Relaxed surfaces of Cs8HfMo6O24 (C2/m)

Miller indices refer to the conventional cell with roughly a = 10.3 Å, b = 19.4 Å, c = 8.3 Å, beta = 108.7°. A slab's termination, or an adsorbate's site, needn't be the most stable one. Unless it was free, the lattice is the bulk crystal's, which may come from another functional.

A (11-1) slab (16 Cs, 2 Hf, 12 Mo and 48 O atoms), relaxed in r2SCAN:
78
Lattice="11.0273 0 0 3.63 10.4267 0 0 0 29.9951" pbc="T T F"
O 6.358 4.476 8.232
O 8.603 2.668 8.314
Cs 5.125 7.147 8.481
Cs 10.948 0.894 8.879
O 2.38 5.927 9.116
Mo 7.602 3.768 9.233
Cs 10.717 10.282 9.674
O 13.246 8.621 9.856
O 8.545 5.105 10.074
O 5.857 9.623 10.126
O 11.864 3.395 10.188
Cs 3.838 3.544 10.338
Mo 12.711 6.996 10.301
O 6.79 2.795 10.441
O 10.869 6.921 10.407
O 8.265 8.023 10.839
O 4.568 0.51 11.087
Mo 7.226 9.487 11.225
O 5.276 6.534 11.26
Hf 9.252 6.326 11.549
O 10.184 1.769 11.689
Mo 11.212 3.188 11.786
O 2.315 6.58 11.869
O 10.265 4.664 12.347
O 11.617 9.633 12.412
Cs 3.645 9.358 12.726
O 7.615 5.838 12.815
Mo 5.771 5.892 12.8
O 1.535 2.905 12.868
O 6.661 9.407 12.869
O 5.11 4.275 12.967
Cs 7.575 2.193 13.208
O 9.961 7.362 13.244
Mo 10.972 8.785 13.796
O 5.112 6.875 14.094
Cs 3.916 1.68 14.306
Cs 2.189 5.31 14.523
O 9.986 9.946 14.665
O 12.318 8.261 14.793
O 10.012 1.952 15.202
O 1.316 0.267 15.33
Cs 9.113 4.903 15.473
Cs 7.386 8.533 15.689
O 6.19 3.338 15.901
Mo 11.357 1.428 16.199
O 1.341 2.852 16.752
Cs 3.727 8.02 16.787
O 6.192 5.938 17.028
O 4.641 0.806 17.127
O 9.767 7.308 17.128
Mo 5.53 4.321 17.195
O 3.687 4.375 17.18
Cs 7.657 0.855 17.269
O 10.712 0.58 17.583
O 12.064 5.549 17.648
O 8.987 3.633 18.126
Mo 11.118 7.025 18.21
O 12.145 8.445 18.306
Hf 2.05 3.887 18.446
O 6.026 3.68 18.736
Mo 4.076 0.726 18.77
O 6.734 9.703 18.908
O 3.037 2.191 19.156
O 11.46 3.292 19.588
O 4.512 7.418 19.554
Mo 9.618 3.217 19.694
Cs 7.464 6.669 19.657
O 10.465 6.819 19.807
O 5.445 0.59 19.869
O 2.756 5.108 19.921
O 9.084 1.592 20.14
Cs 4.215 10.358 20.322
Mo 3.7 6.445 20.762
O 8.922 4.286 20.879
Cs 11.381 9.319 21.116
Cs 6.177 3.066 21.514
O 2.699 7.545 21.681
O 4.944 5.737 21.763

A (010) slab (16 Cs, 2 Hf, 12 Mo and 48 O atoms), relaxed in r2SCAN:
78
Lattice="8.3465 0 0 -3.3692 9.8401 0 0 0 34.8371" pbc="T T F"
O 1.945 0.066 8.289
O 3.033 9.774 8.289
O 5.138 2.354 9.067
O -0.161 7.486 9.067
Cs 2.283 2.805 9.191
Cs 2.694 7.035 9.191
Mo 6.26 1.103 9.549
Mo -1.283 8.737 9.549
Cs -1.685 4.92 9.599
O -0.536 1.881 9.858
O 5.513 7.959 9.858
O 5.65 0.234 11.074
O 4.09 4.655 11.128
O 0.887 5.185 11.128
O -0.672 9.606 11.074
Hf 4.173 0 12.493
O 3.732 2.061 12.527
O 6.262 3.478 12.529
Mo 4.542 3.724 12.547
Mo 0.436 6.116 12.547
O -1.285 6.363 12.529
O 1.245 7.78 12.527
Cs 0.51 2.085 12.606
Cs 4.468 7.755 12.606
O 5.661 0.161 13.969
O 4.102 4.67 13.956
O 0.875 5.17 13.956
O -0.683 9.679 13.969
O -0.573 1.671 15.389
O -2.796 8.17 15.389
Mo 6.158 1 15.526
Mo -1.18 8.84 15.526
Cs -1.685 4.92 15.761
O 5.064 2.312 15.865
Cs 2.196 3.038 15.943
Cs 2.782 6.802 15.943
O -0.087 7.528 15.865
O 2.286 0.097 16.89
O 2.692 9.743 16.89
O 4.376 4.823 17.947
O 0.601 5.017 17.947
Cs 4.466 1.882 18.895
Cs 0.511 7.958 18.895
O 1.597 2.608 18.972
O 3.38 7.232 18.972
Cs 0 0 19.076
Mo 0.504 3.92 19.311
Mo 4.473 5.92 19.311
O -1.112 3.249 19.448
O -2.257 6.591 19.448
O 2.559 0.25 20.881
O 1.001 4.759 20.868
O 3.976 5.081 20.868
O 2.418 9.59 20.881
Cs 6.152 2.835 22.232
Cs -1.175 7.005 22.232
Mo 2.12 1.196 22.29
O 0.399 1.443 22.308
O 2.93 2.86 22.31
Hf 2.489 4.92 22.344
O 2.047 6.981 22.31
O 4.578 8.398 22.308
Mo 2.857 8.644 22.29
O 2.572 0.265 23.709
O 2.406 9.575 23.709
O 1.012 4.686 23.763
O 3.965 5.154 23.763
O 7.198 3.039 24.979
O -2.221 6.801 24.979
Cs 0 0 25.238
Mo 0.402 3.817 25.288
Mo 4.576 6.024 25.288
Cs 4.378 2.115 25.647
Cs 0.599 7.725 25.647
O 1.524 2.566 25.77
O 3.454 7.274 25.77
O 4.717 4.854 26.549
O 0.26 4.986 26.549

A (13-2) slab (24 Cs, 3 Hf, 18 Mo and 72 O atoms), relaxed in r2SCAN with the first 39 atoms held:
117
Lattice="12.7842 0 0 -4.3722 17.8644 0 0 0 26.5045" pbc="T T F"
O -0.3 13.057 11.692
O 8.289 8.048 11.775
O -2.532 15.967 11.853
O 9.376 1.851 12.144
O 6.051 16.703 12.065
O 7.381 10.808 12.155
O -0.251 4.356 12.302
O 6.435 13.971 12.516
O 7.118 0.012 12.79
O 2.479 5.16 12.788
O 1.447 11.112 12.841
O 0.219 16.542 12.785
Cs 9.651 5.149 12.951
Mo 7.707 9.312 12.981
Cs 2.834 8.228 13.077
Cs 4.098 2.364 13.214
Mo 0.496 12.553 13.153
Cs 9.307 12.926 13.228
Mo -1.556 16.388 13.248
Cs 12.154 1.048 13.276
Cs 4.578 11.61 13.291
Mo 5.86 15.45 13.257
Hf 2.152 15.919 13.252
Mo 8.18 1.422 13.352
Cs 5.842 5.746 13.427
Mo 0.969 4.662 13.524
Cs -0.975 8.826 13.553
O 7.229 2.862 13.664
O 6.197 8.815 13.716
O 1.558 13.962 13.715
O 4.085 15.296 13.72
O 2.241 0.003 13.989
O 8.927 9.619 14.203
O 1.295 3.166 14.35
O -0.7 12.123 14.361
O -1.747 15.135 14.44
O 0.387 5.926 14.73
O 6.836 15.872 14.652
O 8.976 0.917 14.812
O 1.429 2.25 8.473
O 3.922 7.914 8.451
O -0.415 8.715 8.601
O 5.912 4.096 8.743
O -1.284 11.575 8.708
O 1.988 14.326 8.696
O -2.164 17.315 8.817
O 8.614 3.22 8.93
O 8.113 6.17 8.852
O 0.148 5.977 9.038
O 9.209 9.606 9
Cs 2.97 4.888 9.211
Cs -1.009 14.475 9.182
O 4.669 15.178 9.292
Cs 11.594 3.518 9.426
Mo 7.481 4.486 9.372
O 6.645 8.541 9.473
Mo 1.534 0.899 9.584
Cs 6.233 11.749 9.565
Cs 9.487 0.315 9.672
Mo -0.522 7.43 9.74
Cs 1.474 10.734 9.705
Mo -2.595 11.039 9.704
Hf 8.574 7.881 9.788
Mo 4.868 8.212 9.862
O 9.152 12.452 9.912
Mo 3.203 14.458 9.935
Cs 5.145 0.086 9.99
Cs 7.956 15.449 10.024
O -0.127 0.591 10.18
O 10.468 7.167 10.185
O 3.583 12.867 10.554
O 4.241 9.642 10.683
O 2.665 1.372 10.875
O 4.687 6.837 10.926
O 7.379 4.549 11.108
O 0.428 7.885 11.15
O 2.483 15.531 11.25
O -2.005 10.533 11.257
O 10.681 3.441 15.248
O 1.821 16.308 15.255
O 8.248 6.089 15.355
O 1.297 9.425 15.396
O 3.989 7.137 15.579
O 6.011 12.603 15.63
O 4.435 4.332 15.822
O 5.093 1.107 15.95
O 10.992 6.807 16.32
O 8.803 13.383 16.325
Cs 3.531 13.889 16.515
Cs -3.652 16.389 16.48
O 12.308 1.522 16.593
Mo 3.808 5.762 16.642
Mo 1.101 17.381 16.57
Hf 0.102 6.093 16.717
Mo 11.271 2.935 16.801
Cs 7.202 3.24 16.8
Mo 9.198 6.544 16.764
Cs -0.811 13.659 16.833
Cs 2.443 2.226 16.939
Mo 7.142 13.075 16.921
O 2.031 5.433 17.031
Mo 1.195 9.489 17.132
Cs 9.866 10.456 17.078
O -0.365 16.66 17.213
Cs 5.706 9.087 17.294
Cs 5.313 17.364 17.322
O -0.533 4.369 17.505
O 8.528 7.997 17.467
O 0.062 10.754 17.574
O 0.563 7.804 17.653
O 6.468 14.524 17.687
O 9.96 2.399 17.796
O 2.764 9.879 17.762
O 2.316 17.512 17.809
O 9.091 5.26 17.904
O 7.247 11.725 18.032
O 4.754 6.06 18.054

A (31-1) slab (32 Cs, 4 Hf, 24 Mo and 96 O atoms), relaxed in r2SCAN with the first 76 atoms held:
156
Lattice="12.7842 0 0 -2.2952 18.413 0 0 0 31.1228" pbc="T T F"
O 3.635 9.187 12.469
O -0.307 3.648 12.75
O 1.777 11.39 12.704
O 5.403 12.289 12.739
O -1.447 13.035 12.816
O 6.645 3.012 13.125
Cs 8.206 13.617 13.15
Cs 11.384 9.969 13.304
O 0.7 14.794 13.307
Mo 5.435 17.583 13.266
Mo 4.87 2.62 13.415
O 3.894 4.076 13.385
Cs 1.516 6.108 13.398
O 6.654 16.326 13.352
O 8.845 4.814 13.629
Mo 2.573 10.156 13.636
Cs 5.325 6.745 13.819
O 10.936 6.897 13.758
Hf 8.578 2.76 13.862
Cs 9.536 17.189 13.906
O 3.925 17.037 13.967
O 8.311 0.707 14.096
Mo -0.496 13.777 14.089
O 0.478 1.444 14.34
Mo 12.286 2.901 14.31
Cs 0.561 17.826 14.327
O 8.207 7.608 14.372
O 1.377 9.14 14.418
Cs 3.478 13.965 14.421
Mo 9.427 6.351 14.458
O 10.511 2.508 14.599
Cs 6.655 10.317 14.574
O 3.523 10.899 14.909
O 4.679 1.873 14.975
O 9.458 11.645 14.986
O 0.3 12.544 15.02
O -1.558 14.747 15.256
O 0.077 4.063 15.488
O 6.349 13.61 15.635
O 7.984 2.926 15.867
O 6.126 5.129 16.102
O 9.752 6.028 16.137
O 1.747 15.8 16.148
O 2.903 6.774 16.214
Cs -0.228 7.356 16.548
O 8.7 15.164 16.523
Cs 2.949 3.708 16.702
O 5.05 8.533 16.705
Mo 9.784 11.322 16.664
O 11.004 10.064 16.75
Mo 6.924 14.772 16.813
O 5.948 16.228 16.783
Cs 3.57 18.26 16.796
Mo 6.923 3.895 17.034
O -1.885 16.966 17.027
Cs 9.674 0.484 17.217
O 2.501 0.636 17.156
Cs 1.102 10.927 17.304
Hf 10.632 14.912 17.26
O 8.274 10.776 17.365
Mo 3.853 7.516 17.487
O 10.365 12.859 17.494
Cs 4.911 11.565 17.725
O 2.532 13.596 17.738
Mo 1.556 15.053 17.708
O 12.556 1.347 17.77
O 5.726 2.879 17.816
Cs 7.827 7.704 17.819
Mo 0.992 0.09 17.856
Cs 11.004 4.055 17.972
O -0.219 14.66 17.997
O 7.873 4.637 18.307
O 1.023 5.384 18.384
O 4.65 6.283 18.418
O 6.733 14.025 18.373
O 2.792 8.486 18.654
O 4.586 4.88 8.399
O 0.245 8.172 8.5
O 10.572 17.345 9.24
O 8.144 10.285 9.277
O 9.214 1.07 9.43
Cs 0.044 5.444 9.541
O 4.336 7.581 9.693
O -0.432 15.155 9.832
O 11.277 2.973 9.902
Mo 4.339 5.72 9.882
Mo 0.618 9.08 9.926
O 2.359 9.711 9.876
Cs 10.051 12.578 9.92
Cs 7.414 16.5 9.901
Cs 6.446 2.092 10.051
O -0.475 10.443 10.113
O 4.653 11.298 10.095
Cs 1.28 12.832 10.226
O 6.693 13.449 10.489
Mo -1.582 16.324 10.503
Mo 10.245 1.774 10.649
O 2.804 5.222 10.57
Hf 4.25 9.368 10.582
Cs 8.643 5.413 10.655
Mo 7.973 9.576 10.84
O 8.974 8.15 10.943
Cs 1.309 1.761 10.99
O 5.651 5.259 10.954
O 3.953 14.012 11.025
Mo 5.196 12.774 11.071
O 6.192 9.154 11.203
Cs 2.223 16.537 11.244
O 0.451 7.985 11.282
O 9.822 15.481 11.261
O 11.185 0.528 11.431
O 5.105 17.909 11.577
O -0.736 17.349 11.702
O 9.127 2.581 11.873
O 8.548 10.758 12.007
O 4.311 1.496 12.173
O 2.115 16.177 18.95
O 10.663 6.915 19.116
O 10.084 15.092 19.25
O 7.162 0.324 19.421
O -0.974 18.177 19.546
O 8.026 17.145 19.692
O 5.976 9.688 19.84
Cs 4.204 1.135 19.879
O 9.389 2.192 19.862
O 0.234 8.519 19.92
O 2.474 3.661 20.098
Mo 1.231 4.899 20.052
Cs 5.117 15.912 20.133
O 10.237 9.523 20.179
O 0.775 12.414 20.168
Mo 11.238 8.097 20.282
Hf 2.176 8.305 20.54
Cs 10.567 12.26 20.468
Mo 8.965 15.899 20.474
Mo 8.009 1.348 20.619
O -0.267 4.224 20.633
O 3.623 12.451 20.553
Cs 5.146 4.841 20.897
O 1.773 6.375 21.028
O 6.901 7.23 21.01
Cs -0.02 15.581 21.072
Cs 11.797 1.173 21.222
Cs 9.159 5.095 21.202
O 4.067 7.962 21.247
Mo 5.808 8.593 21.197
Mo 2.088 11.953 21.241
O 7.934 14.7 21.221
O 6.859 2.518 21.291
O 2.091 10.092 21.429
Cs 6.383 12.229 21.582
O 9.996 16.602 21.693
O 11.067 7.387 21.846
O 8.638 0.328 21.883
O 6.181 9.5 22.623
O 1.84 12.793 22.724
